Relaxed structures from a DFT study of Mo on S's site in free-standing monolayer 2H-MoS2

They can include metastable forms and reference structures, such as a clean host or a free molecule. Learned potentials proposed many of the starting structures, and made any amorphous part.

A slab (Mo82S161, charge +2), relaxed in r2SCAN+rVV10:
243
Lattice="28.5506 0 0 -14.2753 24.7256 0 0 0 19" pbc="T T F"
S 0 1.841 7.787
S 3.254 1.776 7.877
S 25.297 1.776 7.878
S -1.596 4.668 7.901
S 1.596 4.668 7.901
S 6.37 1.833 8.018
S 22.181 1.833 8.018
S 4.781 4.597 8.001
S 7.948 4.588 8.05
S 20.602 4.588 8.05
S 23.77 4.597 8.001
S -3.196 7.335 8.04
S 3.196 7.335 8.04
S 0 7.363 8.025
S 14.275 21.056 8.047
S -12.713 23.81 7.982
S -9.491 23.777 8.006
S -6.33 23.801 8.047
S 6.33 23.801 8.047
S 9.491 23.777 8.006
S 12.713 23.81 7.982
S 9.528 1.834 8.058
S 12.692 1.834 8.075
S 15.858 1.834 8.075
S 19.023 1.834 8.058
S 11.112 4.585 8.073
S 14.275 4.585 8.081
S 17.439 4.585 8.073
S 6.36 7.341 8.059
S 9.528 7.337 8.077
S 12.693 7.335 8.087
S 15.858 7.335 8.087
S 19.023 7.337 8.077
S 22.191 7.341 8.059
S -4.77 10.079 8.078
S -1.593 10.078 8.069
S 1.593 10.078 8.069
S 4.77 10.079 8.078
S 7.941 10.082 8.086
S 11.109 10.082 8.093
S 14.275 10.082 8.096
S 17.442 10.082 8.093
S 20.61 10.082 8.086
S -6.352 12.822 8.093
S -3.178 12.818 8.089
S 0 12.816 8.086
S 3.178 12.818 8.089
S 6.352 12.822 8.093
S 9.523 12.825 8.097
S 12.692 12.826 8.099
S 15.859 12.826 8.1
S 19.027 12.825 8.097
S -7.937 15.567 8.095
S -4.762 15.563 8.094
S -1.588 15.56 8.093
S 1.588 15.56 8.093
S 4.762 15.563 8.094
S 7.937 15.567 8.095
S 11.108 15.569 8.095
S 14.275 15.57 8.096
S 17.443 15.569 8.095
S -9.525 18.312 8.082
S -6.347 18.306 8.085
S -3.173 18.307 8.089
S 0 18.307 8.09
S 3.173 18.307 8.089
S 6.347 18.307 8.085
S 9.525 18.312 8.082
S 12.693 18.313 8.08
S 15.858 18.313 8.08
S -7.927 21.046 8.059
S 7.927 21.046 8.059
S -11.118 21.058 8.05
S -4.755 21.053 8.074
S -1.585 21.056 8.083
S 1.585 21.056 8.083
S 4.755 21.053 8.074
S 11.118 21.058 8.05
S -3.167 23.806 8.071
S 0 23.807 8.078
S 3.167 23.806 8.071
Mo 1.618 2.756 9.309
Mo 26.932 2.756 9.31
Mo 0 0.133 9.493
Mo 4.74 2.751 9.53
Mo 23.811 2.751 9.53
Mo 0 5.49 9.522
Mo 3.173 5.465 9.55
Mo -11.115 24.721 9.508
Mo 11.115 24.721 9.509
Mo 6.338 0.002 9.576
Mo 9.513 0.002 9.615
Mo 12.688 0.002 9.631
Mo 15.863 0.002 9.631
Mo 19.038 0.002 9.615
Mo 22.212 0.002 9.576
Mo 7.926 2.75 9.599
Mo 11.101 2.751 9.626
Mo 14.275 2.75 9.634
Mo 17.449 2.751 9.626
Mo 20.624 2.75 9.6
Mo 6.346 5.493 9.595
Mo 9.519 5.498 9.624
Mo 12.69 5.498 9.637
Mo 15.861 5.498 9.638
Mo 19.032 5.498 9.624
Mo 22.205 5.493 9.595
Mo 25.377 5.465 9.55
Mo -1.59 8.223 9.601
Mo 1.59 8.223 9.601
Mo 4.764 8.233 9.619
Mo 7.936 8.242 9.632
Mo 11.106 8.246 9.643
Mo 14.275 8.246 9.647
Mo 17.445 8.246 9.643
Mo 20.615 8.242 9.632
Mo 23.786 8.233 9.619
Mo -3.177 10.977 9.636
Mo 0 10.973 9.63
Mo 3.177 10.977 9.636
Mo 6.35 10.985 9.644
Mo 9.521 10.992 9.65
Mo 22.201 10.985 9.644
Mo -4.762 13.73 9.649
Mo -1.587 13.725 9.646
Mo 1.587 13.725 9.646
Mo 4.762 13.73 9.649
Mo -6.349 16.482 9.648
Mo -3.175 16.477 9.648
Mo 0 16.476 9.648
Mo 3.175 16.477 9.648
Mo 6.349 16.482 9.648
Mo 9.523 16.489 9.648
Mo 12.692 16.492 9.649
Mo 15.859 16.492 9.649
Mo 19.027 16.489 9.648
Mo -11.113 19.245 9.629
Mo -7.937 19.232 9.632
Mo -4.763 19.229 9.639
Mo -1.588 19.227 9.643
Mo 1.588 19.227 9.643
Mo 4.763 19.229 9.639
Mo 7.937 19.232 9.632
Mo 11.113 19.245 9.629
Mo 14.275 19.246 9.629
Mo -12.708 22.012 9.587
Mo -9.525 21.98 9.594
Mo -6.351 21.979 9.615
Mo -3.175 21.978 9.632
Mo 0 21.977 9.637
Mo 3.175 21.978 9.632
Mo 6.351 21.979 9.615
Mo 9.525 21.98 9.594
Mo 12.708 22.012 9.587
Mo 12.691 10.994 9.654
Mo 15.86 10.994 9.654
Mo 19.029 10.992 9.65
Mo 7.936 13.737 9.652
Mo 11.107 13.741 9.655
Mo 14.275 13.743 9.656
Mo 17.444 13.741 9.655
Mo 20.615 13.737 9.652
S 3.052 1.824 11.016
S 25.498 1.824 11.016
S 6.301 1.838 11.121
S 22.249 1.838 11.121
S -1.519 4.494 11.117
S 1.519 4.495 11.118
S 4.746 4.551 11.116
S 23.805 4.551 11.116
S -3.17 7.276 11.143
S 0 7.288 11.131
S 3.17 7.276 11.143
S -9.548 23.832 11.111
S 9.548 23.832 11.111
S -12.732 23.925 11.086
S 12.732 23.925 11.086
S 9.501 1.834 11.169
S 12.685 1.834 11.186
S 15.866 1.834 11.186
S 19.05 1.834 11.169
Mo 0.001 2.566 11.187
S 7.921 4.574 11.162
S 11.098 4.578 11.186
S 14.275 4.579 11.193
S 17.453 4.578 11.186
S 20.63 4.574 11.163
S 6.344 7.309 11.173
S 9.516 7.321 11.19
S 12.689 7.325 11.2
S 15.862 7.325 11.2
S 19.035 7.321 11.191
S 22.207 7.309 11.173
S -1.588 10.042 11.178
S 1.588 10.042 11.178
S -4.76 10.055 11.19
S 4.76 10.055 11.189
S 7.933 10.066 11.199
S 11.104 10.073 11.206
S 14.275 10.074 11.209
S 17.446 10.073 11.207
S 20.617 10.066 11.199
S -6.348 12.815 11.205
S -3.174 12.805 11.199
S 0 12.8 11.196
S 3.174 12.805 11.199
S 6.348 12.815 11.205
S 9.52 12.822 11.21
S 12.69 12.825 11.213
S 15.86 12.825 11.213
S 19.03 12.822 11.21
S -7.937 15.573 11.206
S -4.762 15.564 11.204
S -1.587 15.558 11.203
S 1.587 15.558 11.203
S 4.762 15.564 11.204
S 7.937 15.573 11.206
S 11.107 15.578 11.208
S 14.275 15.579 11.209
S 17.444 15.578 11.208
S -9.528 18.333 11.192
S -6.352 18.321 11.196
S -3.177 18.315 11.199
S 0 18.313 11.2
S 3.177 18.315 11.199
S 6.352 18.321 11.196
S 9.528 18.333 11.192
S 12.693 18.337 11.193
S 15.857 18.337 11.193
S -11.124 21.104 11.159
S -7.946 21.078 11.17
S -4.77 21.07 11.184
S -1.59 21.065 11.193
S 1.59 21.065 11.193
S 4.77 21.07 11.184
S 7.946 21.078 11.17
S 11.124 21.104 11.159
S 14.275 21.107 11.159
S -6.366 23.821 11.157
S -3.182 23.815 11.181
S 0 23.813 11.189
S 3.182 23.815 11.181
S 6.366 23.821 11.157

A slab (Mo37S71, charge +1, net moment 1 μB), relaxed in rev-vdW-DF2:
108
Lattice="19.0201 0 0 -9.5101 16.4719 0 0 0 19" pbc="T T F"
S -0.002 1.829 7.739
S 15.772 1.806 7.827
S -1.578 4.649 7.84
S -7.858 15.527 7.84
S 7.864 15.502 7.826
S 3.164 1.846 7.916
S 1.596 4.562 7.917
S 14.251 4.581 7.947
S 0.011 7.349 7.942
S 9.508 12.796 7.946
S 4.711 15.532 7.921
S -4.725 15.552 7.942
S 6.336 1.842 7.975
S 9.504 1.84 7.987
S 12.666 1.849 7.962
S 4.76 4.578 7.973
S 7.923 4.579 7.994
S 11.086 4.581 7.988
S -3.179 7.33 7.96
S 3.178 7.311 7.975
S 6.342 7.317 7.994
S 9.506 7.319 7.996
S 12.674 7.322 7.985
S -4.759 10.064 7.981
S -1.585 10.073 7.971
S 1.593 10.069 7.974
S 4.76 10.055 7.987
S 7.925 10.056 7.987
S 11.093 10.06 7.985
S -6.337 12.8 7.96
S -3.165 12.808 7.971
S 0.002 12.812 7.975
S 3.167 12.799 7.969
S 6.349 12.79 7.962
S -1.578 15.562 7.974
S 1.573 15.56 7.97
Mo 18.995 0.002 9.283
Mo 17.425 2.722 9.284
Mo 1.489 2.689 9.443
Mo 6.335 16.469 9.426
Mo 3.169 0.018 9.465
Mo 6.338 0.005 9.533
Mo 9.51 0.005 9.548
Mo 12.684 0.007 9.519
Mo 4.725 2.747 9.528
Mo 14.295 2.748 9.498
Mo -3.157 5.468 9.492
Mo 0.015 5.48 9.465
Mo 3.156 5.463 9.528
Mo 12.685 5.487 9.546
Mo -4.753 8.23 9.547
Mo -1.582 8.23 9.525
Mo 1.588 8.231 9.533
Mo -6.344 10.986 9.547
Mo -3.17 10.981 9.544
Mo 0.003 10.98 9.542
Mo 3.175 10.979 9.547
Mo 9.51 10.987 9.546
Mo -4.759 13.732 9.525
Mo -1.584 13.73 9.542
Mo 1.59 13.729 9.54
Mo 4.763 13.727 9.519
Mo -7.938 13.75 9.493
Mo 7.942 13.75 9.497
Mo 7.915 2.748 9.557
Mo 11.098 2.75 9.552
Mo 6.333 5.486 9.559
Mo 9.508 5.491 9.565
Mo 4.752 8.226 9.557
Mo 7.924 8.234 9.564
Mo 11.094 8.235 9.56
Mo 6.345 10.981 9.552
S 15.991 1.789 11.049
S -1.51 4.458 10.989
S -7.989 15.682 10.989
S 7.959 15.697 11.047
S 3.062 1.82 11.05
S 6.306 1.83 11.107
S 9.509 1.831 11.12
S 12.719 1.836 11.088
S 1.522 4.486 11.051
S 4.728 4.56 11.11
S 7.917 4.572 11.131
S 11.105 4.574 11.125
S 14.299 4.563 11.082
S -3.152 7.283 11.088
S 0.001 7.287 11.072
S 3.153 7.291 11.107
S 6.333 7.315 11.131
S 9.511 7.321 11.133
S 12.688 7.316 11.12
S -4.754 10.067 11.114
S -1.583 10.055 11.105
S 1.586 10.058 11.11
S 4.756 10.065 11.12
S 7.929 10.075 11.124
S 11.095 10.076 11.12
S -6.364 12.846 11.088
S -3.179 12.818 11.105
S 0.003 12.813 11.108
S 3.184 12.82 11.103
S 6.365 12.842 11.088
S 9.515 12.847 11.081
S -4.784 15.575 11.072
S -1.592 15.561 11.11
S 1.599 15.564 11.104
S 4.784 15.573 11.054
Mo -0.506 1.535 11.261

A slab (Mo82S161, charge +1, net moment 1 μB), relaxed in r2SCAN+rVV10:
243
Lattice="28.5506 0 0 -14.2753 24.7256 0 0 0 19" pbc="T T F"
S -0.002 1.83 7.745
S 25.297 1.807 7.841
S 12.627 23.752 7.841
S 3.174 1.847 7.932
S 1.6 4.571 7.932
S -1.58 4.657 7.853
S -12.618 23.776 7.853
S 9.467 23.781 7.948
S 6.349 1.843 8.016
S 19.021 1.839 8.048
S 22.185 1.85 7.994
S 4.77 4.586 8.007
S 20.603 4.587 8.036
S 23.772 4.589 7.973
S -3.183 7.342 7.994
S 3.185 7.324 8.016
S 22.193 7.335 8.035
S 0.012 7.364 7.974
S -4.765 10.08 8.046
S -1.588 10.09 8.028
S 1.597 10.088 8.034
S -9.514 18.306 8.046
S 9.517 18.3 8.047
S 12.688 18.297 8.036
S 15.863 18.3 8.035
S -11.095 21.045 7.995
S 7.918 21.043 8.021
S 11.108 21.035 7.993
S 14.275 21.04 7.973
S -7.917 21.053 8.028
S -9.478 23.802 7.974
S -6.326 23.811 8.034
S 6.322 23.809 8.021
S 9.521 1.838 8.059
S 12.689 1.837 8.078
S 15.855 1.837 8.074
S 7.938 4.585 8.053
S 11.105 4.584 8.079
S 14.271 4.584 8.085
S 17.437 4.585 8.071
S 6.353 7.329 8.053
S 9.521 7.329 8.08
S 12.688 7.328 8.091
S 15.855 7.329 8.087
S 19.022 7.332 8.068
S 4.766 10.074 8.059
S 7.936 10.073 8.079
S 11.104 10.071 8.091
S 14.273 10.072 8.093
S 17.441 10.074 8.084
S 20.612 10.077 8.067
S -6.349 12.822 8.069
S -3.174 12.827 8.06
S 0.003 12.829 8.058
S 3.178 12.825 8.066
S 6.349 12.818 8.077
S 9.519 12.815 8.085
S 12.689 12.813 8.087
S 15.859 12.815 8.084
S 19.03 12.818 8.078
S -7.932 15.564 8.069
S -4.758 15.568 8.07
S -1.585 15.571 8.071
S 1.589 15.57 8.073
S 4.761 15.565 8.074
S 7.932 15.559 8.073
S 11.103 15.556 8.07
S 14.275 15.555 8.067
S 17.447 15.559 8.067
S -6.34 18.31 8.06
S -3.169 18.315 8.071
S 0.001 18.316 8.075
S 3.171 18.313 8.071
S 6.342 18.306 8.06
S -4.749 21.061 8.058
S -1.583 21.064 8.073
S 1.584 21.063 8.071
S 4.75 21.058 8.052
S -3.165 23.813 8.066
S -0.001 23.813 8.074
S 3.163 23.812 8.06
Mo 28.527 0.004 9.276
Mo 26.957 2.725 9.277
Mo 25.375 -0.002 9.431
Mo 1.489 2.69 9.438
Mo 3.169 0.019 9.47
Mo 22.213 0.007 9.541
Mo 4.724 2.748 9.543
Mo 23.824 2.751 9.506
Mo -3.157 5.47 9.502
Mo 0.014 5.482 9.47
Mo 3.156 5.464 9.543
Mo -12.704 22.004 9.502
Mo 9.527 21.981 9.541
Mo 12.708 22.004 9.505
Mo 6.338 0.006 9.563
Mo 9.512 0.003 9.61
Mo 12.688 0.003 9.63
Mo 15.863 0.003 9.626
Mo 19.038 0.005 9.599
Mo 7.915 2.748 9.6
Mo 11.096 2.749 9.629
Mo 14.274 2.75 9.636
Mo 17.451 2.751 9.622
Mo 20.629 2.751 9.585
Mo 6.333 5.488 9.596
Mo 9.51 5.493 9.628
Mo 12.686 5.495 9.643
Mo 15.861 5.496 9.639
Mo 19.037 5.495 9.616
Mo 22.214 5.49 9.573
Mo -4.753 8.231 9.582
Mo -1.583 8.231 9.551
Mo 1.588 8.233 9.563
Mo 4.751 8.228 9.6
Mo 7.926 8.237 9.628
Mo 11.1 8.24 9.645
Mo 14.274 8.241 9.649
Mo 17.448 8.241 9.638
Mo 20.622 8.238 9.614
Mo -6.343 10.984 9.618
Mo -3.17 10.983 9.601
Mo 0.002 10.983 9.595
Mo 3.173 10.983 9.61
Mo 6.343 10.982 9.629
Mo 9.515 10.986 9.643
Mo 12.688 10.988 9.649
Mo 15.861 10.989 9.645
Mo 19.034 10.988 9.634
Mo -7.932 13.736 9.629
Mo -4.759 13.734 9.623
Mo -1.585 13.733 9.619
Mo 1.588 13.733 9.622
Mo 4.76 13.734 9.629
Mo 7.932 13.734 9.636
Mo 11.104 13.736 9.639
Mo 14.275 13.737 9.638
Mo 17.446 13.737 9.634
Mo -9.521 16.488 9.618
Mo -6.347 16.485 9.623
Mo -3.173 16.483 9.627
Mo 0.002 16.483 9.629
Mo 3.176 16.483 9.629
Mo 6.349 16.484 9.626
Mo 9.521 16.485 9.621
Mo 12.691 16.486 9.616
Mo 15.859 16.488 9.614
Mo -11.11 19.242 9.582
Mo -7.935 19.236 9.601
Mo -4.761 19.233 9.619
Mo -1.586 19.233 9.629
Mo 1.589 19.233 9.629
Mo 4.764 19.233 9.617
Mo 7.937 19.232 9.599
Mo 11.111 19.237 9.584
Mo 14.275 19.241 9.573
Mo -9.524 21.987 9.551
Mo -6.349 21.983 9.596
Mo -3.174 21.981 9.622
Mo 0.001 21.981 9.629
Mo 3.177 21.982 9.617
Mo 6.352 21.983 9.586
S 3.053 1.821 11.042
S 25.532 1.794 11.035
S -1.508 4.453 10.978
S 1.516 4.48 11.042
S -12.76 23.942 10.978
S 12.732 23.959 11.034
S 6.293 1.831 11.123
S 22.262 1.838 11.096
S 4.718 4.556 11.119
S 20.646 4.573 11.148
S 23.836 4.559 11.082
S -3.147 7.273 11.098
S -0.001 7.277 11.079
S 3.146 7.282 11.123
S 22.226 7.308 11.145
S -1.582 10.042 11.137
S 1.581 10.046 11.145
S 12.697 18.34 11.148
S 15.856 18.342 11.145
S -11.137 21.111 11.098
S -7.956 21.082 11.138
S 7.958 21.083 11.13
S 11.136 21.107 11.095
S 14.28 21.111 11.082
S -9.559 23.834 11.079
S -6.371 23.819 11.145
S 6.376 23.823 11.13
S 9.557 23.833 11.056
S 9.492 1.831 11.169
S 12.682 1.832 11.188
S 15.869 1.833 11.184
S 19.058 1.833 11.158
S 7.905 4.569 11.165
S 11.091 4.575 11.19
S 14.275 4.577 11.196
S 17.46 4.577 11.182
S 6.324 7.309 11.165
S 9.504 7.318 11.191
S 12.685 7.323 11.203
S 15.866 7.324 11.199
S 19.047 7.32 11.179
S -4.746 10.051 11.156
S 4.746 10.052 11.168
S 7.921 10.064 11.19
S 11.098 10.071 11.203
S 14.276 10.074 11.205
S 17.453 10.072 11.196
S 20.629 10.064 11.178
S -6.341 12.813 11.18
S -3.169 12.806 11.17
S 0 12.804 11.168
S 3.17 12.808 11.177
S 6.341 12.814 11.188
S 9.515 12.822 11.196
S 12.689 12.826 11.199
S 15.863 12.826 11.196
S 19.036 12.822 11.189
S -7.935 15.575 11.18
S -4.761 15.567 11.181
S -1.586 15.562 11.181
S 1.588 15.563 11.183
S 4.762 15.568 11.184
S 7.936 15.574 11.184
S 11.108 15.58 11.182
S 14.276 15.582 11.179
S 17.444 15.581 11.178
S -9.531 18.337 11.156
S -6.356 18.325 11.17
S -3.178 18.318 11.181
S 0.002 18.316 11.185
S 3.181 18.32 11.181
S 6.357 18.326 11.17
S 9.53 18.335 11.157
S -4.773 21.071 11.168
S -1.589 21.067 11.183
S 1.594 21.068 11.181
S 4.778 21.074 11.162
S -3.184 23.814 11.177
S 0.002 23.813 11.185
S 3.188 23.815 11.17
Mo -0.502 1.539 11.255

A slab (Mo37S71, net moment 2 μB), relaxed in rev-vdW-DF2:
108
Lattice="19.0201 0 0 -9.5101 16.4719 0 0 0 19" pbc="T T F"
S 0 1.839 7.726
S 3.214 1.826 7.84
S 15.806 1.826 7.84
S -7.868 15.523 7.819
S 7.868 15.523 7.819
S 6.355 1.838 7.929
S 9.51 1.836 7.95
S 12.665 1.838 7.929
S -1.589 4.604 7.86
S 1.589 4.604 7.86
S 4.764 4.587 7.93
S 14.256 4.587 7.93
S -3.178 7.321 7.947
S 0 7.344 7.922
S 3.178 7.321 7.947
S -6.341 12.798 7.938
S -3.163 12.798 7.943
S 0 12.804 7.947
S 3.163 12.798 7.943
S 6.341 12.798 7.938
S 9.51 12.808 7.929
S -4.713 15.536 7.896
S 4.712 15.535 7.896
S -1.573 15.552 7.937
S 1.573 15.552 7.937
S 7.929 4.584 7.959
S 11.091 4.584 7.959
S 6.344 7.326 7.965
S 9.51 7.327 7.972
S 12.676 7.326 7.965
S -4.759 10.061 7.963
S -1.588 10.066 7.951
S 1.588 10.066 7.951
S 4.759 10.061 7.963
S 7.927 10.066 7.966
S 11.093 10.066 7.966
Mo 0 0.029 9.28
Mo -1.554 2.704 9.346
Mo 1.554 2.704 9.346
Mo 3.186 0.008 9.414
Mo 15.834 0.008 9.414
Mo 0 5.48 9.447
Mo 6.344 0.001 9.49
Mo 9.51 0 9.512
Mo 12.676 0.001 9.49
Mo 4.743 2.743 9.473
Mo 7.922 2.746 9.517
Mo 11.098 2.746 9.517
Mo 14.277 2.743 9.473
Mo -3.156 5.468 9.487
Mo 3.156 5.468 9.487
Mo 6.335 5.489 9.522
Mo 9.51 5.493 9.534
Mo 12.685 5.489 9.522
Mo -4.752 8.23 9.53
Mo -1.584 8.228 9.509
Mo 1.584 8.228 9.509
Mo 4.752 8.23 9.53
Mo 7.925 8.24 9.539
Mo 11.095 8.24 9.539
Mo -6.342 10.988 9.528
Mo -3.17 10.979 9.523
Mo 0 10.977 9.519
Mo 3.17 10.979 9.523
Mo 6.342 10.988 9.528
Mo 9.51 10.996 9.525
Mo -4.754 13.728 9.494
Mo -1.585 13.725 9.512
Mo 1.585 13.725 9.512
Mo 4.754 13.728 9.494
Mo -7.929 13.756 9.475
Mo 7.929 13.756 9.475
S 3.071 1.816 10.99
S 15.949 1.816 10.99
S -1.518 4.465 11.003
S 1.518 4.465 11.003
S -4.776 15.576 11.032
S 4.776 15.576 11.032
S -7.97 15.702 10.976
S 7.969 15.703 10.976
S 6.312 1.828 11.062
S 9.51 1.828 11.083
S 12.708 1.828 11.062
S 4.729 4.554 11.063
S 7.917 4.57 11.093
S 11.103 4.57 11.093
S 14.291 4.554 11.063
S -3.153 7.286 11.076
S 0 7.284 11.055
S 3.153 7.286 11.076
S 6.333 7.315 11.099
S 9.51 7.322 11.106
S 12.687 7.315 11.099
S -4.754 10.068 11.094
S -1.584 10.055 11.085
S 1.584 10.055 11.085
S 4.754 10.068 11.094
S 7.927 10.082 11.099
S 11.093 10.082 11.099
S -3.177 12.82 11.078
S 0 12.812 11.082
S 3.177 12.82 11.078
S -6.356 12.851 11.067
S 6.356 12.851 11.067
S 9.51 12.861 11.057
S -1.592 15.561 11.073
S 1.592 15.561 11.073
Mo -0.001 1.626 11.274

A slab (Mo82S161, net moment 2 μB), relaxed in r2SCAN+rVV10:
243
Lattice="28.5506 0 0 -14.2753 24.7256 0 0 0 19" pbc="T T F"
S 0 1.843 7.733
S 3.223 1.825 7.837
S 25.328 1.825 7.837
S -12.63 23.776 7.822
S 12.63 23.776 7.822
S 6.369 1.837 7.936
S 22.182 1.837 7.936
S -1.591 4.611 7.862
S 1.59 4.61 7.862
S 4.77 4.593 7.936
S 23.781 4.593 7.936
S 0 7.351 7.94
S 14.275 21.058 7.941
S -9.468 23.787 7.905
S 9.468 23.787 7.905
S 9.53 1.834 7.979
S 12.693 1.833 7.998
S 15.857 1.833 7.998
S 19.021 1.834 7.979
S 7.941 4.587 7.976
S 11.108 4.585 7.999
S 14.275 4.584 8.006
S 17.442 4.585 7.999
S 20.61 4.587 7.976
S -3.179 7.33 7.963
S 3.178 7.33 7.963
S 6.35 7.335 7.986
S 9.521 7.333 8.004
S 12.691 7.333 8.013
S 15.86 7.333 8.013
S 19.03 7.333 8.004
S 22.201 7.335 7.986
S -4.761 10.075 8.001
S -1.589 10.082 7.988
S 1.589 10.082 7.987
S 4.761 10.075 8.001
S 7.933 10.078 8.011
S 11.105 10.079 8.019
S 14.275 10.079 8.021
S 17.446 10.079 8.019
S 20.617 10.078 8.011
S -6.346 12.82 8.015
S -3.174 12.821 8.009
S 0 12.822 8.006
S 3.174 12.821 8.009
S 6.346 12.82 8.015
S 9.519 12.823 8.02
S 12.69 12.824 8.022
S 15.861 12.824 8.022
S 19.032 12.823 8.02
S -7.932 15.565 8.014
S -4.759 15.564 8.013
S -1.586 15.564 8.012
S 1.586 15.564 8.012
S 4.758 15.564 8.013
S 7.932 15.565 8.014
S 11.105 15.568 8.014
S 14.275 15.569 8.013
S 17.446 15.568 8.014
S -9.517 18.309 7.996
S -6.341 18.306 8.001
S -3.169 18.308 8.006
S 0 18.309 8.009
S 3.169 18.308 8.006
S 6.341 18.306 8.001
S 9.517 18.309 7.995
S 12.69 18.312 7.99
S 15.861 18.312 7.991
S -11.102 21.049 7.952
S -7.916 21.046 7.968
S 7.916 21.046 7.968
S 11.101 21.049 7.951
S -4.748 21.053 7.989
S -1.583 21.056 8.001
S 1.583 21.056 8.001
S 4.748 21.053 7.989
S -6.319 23.802 7.961
S -3.161 23.806 7.989
S 0 23.807 7.998
S 3.161 23.806 7.989
S 6.319 23.802 7.961
Mo 0 0.032 9.267
Mo 1.567 2.708 9.331
Mo 26.984 2.708 9.331
Mo 3.191 0.01 9.404
Mo 25.36 0.01 9.404
Mo 0 5.477 9.443
Mo 6.351 0.001 9.489
Mo 9.52 0 9.533
Mo 19.031 0 9.533
Mo 22.2 0.001 9.489
Mo 4.751 2.745 9.462
Mo 7.928 2.747 9.521
Mo 11.103 2.748 9.548
Mo 17.448 2.748 9.548
Mo 20.622 2.747 9.521
Mo 23.801 2.745 9.462
Mo -3.158 5.468 9.482
Mo 3.158 5.468 9.482
Mo 6.339 5.49 9.523
Mo 9.514 5.494 9.549
Mo 19.036 5.494 9.55
Mo 22.212 5.49 9.523
Mo -4.752 8.23 9.541
Mo -1.584 8.229 9.519
Mo 1.584 8.229 9.519
Mo 4.752 8.23 9.541
Mo 0 10.981 9.55
Mo -11.107 19.246 9.538
Mo -7.931 19.234 9.545
Mo 7.931 19.234 9.545
Mo 11.107 19.246 9.537
Mo 14.275 19.252 9.531
Mo -12.694 22.013 9.471
Mo -9.516 21.984 9.496
Mo -6.343 21.979 9.528
Mo -3.171 21.977 9.549
Mo 3.171 21.977 9.549
Mo 6.343 21.979 9.528
Mo 9.516 21.984 9.496
Mo 12.694 22.012 9.471
Mo 12.69 0 9.552
Mo 15.861 0 9.552
Mo 14.275 2.748 9.557
Mo 12.689 5.496 9.563
Mo 15.862 5.496 9.563
Mo 7.928 8.239 9.557
Mo 11.102 8.243 9.569
Mo 14.275 8.244 9.573
Mo 17.449 8.243 9.569
Mo 20.623 8.239 9.557
Mo -6.342 10.984 9.566
Mo -3.171 10.982 9.556
Mo 3.171 10.982 9.556
Mo 6.342 10.984 9.566
Mo 9.516 10.99 9.573
Mo 12.689 10.993 9.578
Mo 15.862 10.993 9.578
Mo 19.035 10.99 9.573
Mo -7.931 13.737 9.573
Mo -4.758 13.733 9.569
Mo -1.586 13.731 9.566
Mo 1.586 13.731 9.566
Mo 4.758 13.733 9.569
Mo 7.931 13.737 9.573
Mo 11.104 13.741 9.575
Mo 14.275 13.743 9.576
Mo 17.447 13.741 9.575
Mo -9.519 16.49 9.565
Mo -6.345 16.484 9.566
Mo -3.172 16.481 9.567
Mo 0 16.48 9.567
Mo 3.172 16.481 9.567
Mo 6.345 16.484 9.566
Mo 9.519 16.49 9.564
Mo 12.691 16.495 9.563
Mo 15.86 16.495 9.563
Mo -4.758 19.23 9.555
Mo -1.586 19.229 9.562
Mo 1.586 19.229 9.562
Mo 4.758 19.23 9.555
Mo 0 21.977 9.556
S 3.083 1.821 10.963
S 6.312 1.83 11.046
S 22.239 1.83 11.046
S 25.469 1.821 10.964
S -1.521 4.459 10.983
S 1.521 4.459 10.983
S 4.73 4.551 11.045
S 23.82 4.551 11.045
S 0 7.275 11.047
S 14.275 21.124 11.045
S -9.54 23.835 11.016
S 9.54 23.835 11.016
S -12.732 23.962 10.954
S 12.732 23.961 10.953
S 9.503 1.83 11.09
S 12.685 1.831 11.108
S 15.866 1.831 11.108
S 19.048 1.83 11.09
S 7.914 4.568 11.087
S 11.095 4.575 11.109
S 14.275 4.577 11.117
S 17.455 4.575 11.109
S 20.637 4.568 11.087
S -3.152 7.278 11.069
S 3.152 7.278 11.069
S 6.331 7.306 11.096
S 9.509 7.318 11.115
S 12.687 7.323 11.124
S 15.864 7.323 11.124
S 19.042 7.318 11.115
S 22.22 7.306 11.097
S -1.582 10.045 11.097
S 1.582 10.045 11.097
S -4.75 10.052 11.11
S 4.75 10.052 11.11
S 7.925 10.065 11.122
S 11.1 10.072 11.129
S 14.275 10.074 11.132
S 17.45 10.072 11.129
S 20.626 10.065 11.122
S -6.342 12.815 11.125
S -3.17 12.809 11.119
S 0 12.806 11.116
S 3.17 12.809 11.119
S 6.342 12.815 11.125
S 9.516 12.823 11.13
S 12.689 12.827 11.133
S 15.862 12.827 11.133
S 19.035 12.823 11.13
S -7.933 15.575 11.123
S -4.759 15.567 11.123
S -1.586 15.563 11.123
S 1.586 15.563 11.123
S 4.759 15.567 11.123
S 7.933 15.575 11.123
S 11.106 15.582 11.124
S 14.275 15.585 11.124
S 17.445 15.582 11.124
S -9.525 18.338 11.104
S -6.35 18.325 11.111
S -3.175 18.318 11.117
S 0 18.316 11.12
S 3.175 18.318 11.117
S 6.35 18.325 11.111
S 9.524 18.338 11.104
S 12.694 18.347 11.1
S 15.857 18.347 11.1
S -11.123 21.114 11.057
S -7.944 21.082 11.079
S -4.767 21.07 11.1
S -1.589 21.065 11.112
S 1.589 21.065 11.112
S 4.767 21.07 11.1
S 7.944 21.082 11.079
S 11.123 21.114 11.056
S -6.359 23.818 11.073
S -3.179 23.812 11.101
S 0 23.811 11.109
S 3.179 23.812 11.101
S 6.36 23.818 11.073
Mo 0.001 1.624 11.267
